Relaxed surfaces of BiSbTl2Te4 (R-3m)

Miller indices refer to the conventional cell with roughly a = 4.5 Å, c = 47.0 Å. A slab's termination, or an adsorbate's site, needn't be the most stable one. Unless it was free, the lattice is the bulk crystal's, which may come from another functional.

A (01-18) slab (4 Bi, 4 Sb, 16 Te and 8 Tl atoms), relaxed in r2SCAN+rVV10:
32
Lattice="4.4804 0 0 0 18.7533 0 0 0 24.4471" pbc="T T F"
Te 0 5.94 7.21
Te 0 15.238 7.347
Te 0 1.538 7.426
Tl 2.24 8.463 7.411
Tl 2.24 17.778 7.43
Bi 2.24 3.849 7.58
Te 0 10.968 7.552
Sb 2.24 13.222 7.675
Bi 0 1.462 10.442
Tl 0 6.287 10.418
Sb 0 10.813 10.435
Te 2.24 3.755 10.509
Te 2.24 13.054 10.513
Tl 0 15.565 10.526
Te 2.24 8.774 10.7
Te 2.24 18.086 10.727
Te 0 1.779 13.72
Te 0 11.091 13.747
Tl 2.24 4.3 13.921
Te 0 6.811 13.934
Te 0 16.11 13.938
Sb 2.24 9.052 14.012
Tl 2.24 13.578 14.03
Bi 2.24 18.403 14.005
Sb 0 6.643 16.772
Te 2.24 8.898 16.895
Bi 0 16.016 16.867
Tl 0 2.087 17.017
Tl 0 11.402 17.037
Te 2.24 18.327 17.021
Te 2.24 4.628 17.1
Te 2.24 13.925 17.237

A (0001) slab (2 Bi, 2 Sb, 8 Te and 4 Tl atoms), relaxed in r2SCAN+rVV10 with the first 6 atoms held:
16
Lattice="4.4804 0 0 0 7.7603 0 0 0 30.1005" pbc="T T F"
Te 0 0 12.793
Te 2.24 3.88 12.793
Tl 2.24 1.293 14.951
Tl 0 5.174 14.951
Te 0 2.587 17.12
Te 2.24 6.467 17.12
Tl 0 7.735 7.499
Te 2.24 1.305 9.381
Te 0 5.149 9.354
Sb 2.24 6.437 10.945
Sb 0 2.515 11.216
Bi 0 0.026 18.815
Bi 2.24 3.898 19.019
Te 2.24 1.261 20.714
Te 0 5.218 20.716
Tl 0 2.627 22.568

A (0 1 -1 11) slab (8 Bi, 8 Sb, 32 Te and 16 Tl atoms), relaxed in r2SCAN+rVV10 with the first 22 atoms held:
64
Lattice="8.9608 0 0 2.2402 21.1433 0 0 0 25.9412" pbc="T T F"
Te 2.24 9.041 10.973
Te 6.721 9.041 10.973
Tl 4.48 11.507 11.468
Tl 8.961 11.507 11.468
Te 2.24 13.982 11.971
Te 6.721 13.982 11.971
Bi 4.48 16.177 12.22
Bi 8.961 16.177 12.22
Te 2.24 18.372 12.468
Te 6.721 18.372 12.468
Tl 4.48 20.847 12.971
Tl 8.961 20.847 12.971
Te 4.48 2.17 13.466
Te 8.961 2.17 13.466
Sb 2.24 4.3 13.655
Sb 6.721 4.3 13.655
Te 4.48 6.43 13.843
Te 8.961 6.43 13.843
Tl 2.24 8.896 14.339
Tl 6.721 8.896 14.339
Te 4.48 11.371 14.841
Te 8.961 11.371 14.841
Tl 6.732 5.04 7.301
Te 4.519 7.313 7.765
Te 8.932 7.323 7.766
Sb 6.722 9.327 8.15
Sb 2.239 9.815 8.217
Te 4.462 11.663 8.246
Te 8.973 11.658 8.24
Tl 2.231 14.123 8.662
Tl 6.729 14.177 8.718
Te 8.954 16.689 9.143
Te 4.485 16.68 9.182
Te 4.479 21.037 9.543
Te 8.961 21.053 9.546
Bi 2.231 18.894 9.576
Bi 6.728 18.863 9.571
Tl 4.464 2.191 10.032
Tl 8.976 2.185 10.035
Te 6.721 4.717 10.545
Te 2.242 4.753 10.479
Sb 4.455 6.8 10.618
Sb 8.987 6.805 10.622
Bi 2.219 13.648 15.226
Bi 6.74 13.651 15.243
Te 4.481 15.816 15.38
Te 8.96 15.805 15.371
Tl 2.222 18.388 15.896
Tl 6.733 18.383 15.889
Sb 8.956 1.646 16.267
Sb 4.461 1.69 16.272
Te 4.478 20.702 16.274
Te 8.963 20.714 16.279
Te 2.243 3.794 16.596
Te 6.72 3.795 16.585
Tl 4.475 6.277 17.114
Tl 8.964 6.313 17.137
Te 2.256 8.715 17.635
Te 6.708 8.715 17.619
Bi 8.962 10.729 17.698
Bi 4.478 10.967 17.733
Te 2.223 13.111 18.195
Te 6.74 13.119 18.199
Tl 4.474 15.336 18.624

A (01-15) slab (6 Bi, 6 Sb, 24 Te and 12 Tl atoms), relaxed in r2SCAN+rVV10:
48
Lattice="8.9608 0 0 2.2402 16.9247 0 0 0 25.2172" pbc="T T F"
Sb 6.657 4.55 7.71
Te 4.467 2.837 7.876
Te 8.985 2.953 7.856
Tl 2.213 0.155 8.113
Tl 6.742 0.37 8.141
Te 2.25 14.634 8.431
Te 6.721 14.68 8.453
Bi 4.479 12.742 9.301
Bi 8.974 12.703 9.299
Te 2.237 10.467 9.55
Te 6.725 10.431 9.552
Tl 9.02 7.946 9.668
Tl 4.444 7.981 9.666
Te 2.251 5.463 10.387
Te 6.705 5.479 10.395
Sb 9.131 3.412 10.737
Sb 4.396 3.35 10.873
Te 2.231 1.29 11.18
Te 6.697 1.274 11.287
Tl 6.763 15.781 11.487
Tl 2.2 15.779 11.637
Te 8.962 13.211 12.242
Te 4.478 13.207 12.253
Bi 2.24 10.994 12.609
Bi 6.721 10.994 12.609
Te 4.48 8.777 12.975
Te 8.963 8.782 12.964
Tl 2.281 6.209 13.58
Tl 6.678 6.208 13.73
Te 4.504 3.789 13.93
Te 8.97 3.774 14.037
Sb 6.805 1.714 14.344
Sb 2.07 1.652 14.48
Te 2.23 16.525 14.83
Te 6.736 16.51 14.822
Tl 4.421 14.043 15.549
Tl 8.997 14.008 15.552
Te 2.243 11.522 15.667
Te 6.716 11.558 15.665
Bi 8.962 9.247 15.916
Bi 4.467 9.286 15.918
Te 6.72 7.309 16.764
Te 2.231 7.355 16.786
Tl 4.459 4.694 17.076
Tl 8.988 4.909 17.104
Te 6.734 2.227 17.341
Te 2.216 2.11 17.361
Sb 4.544 0.513 17.507
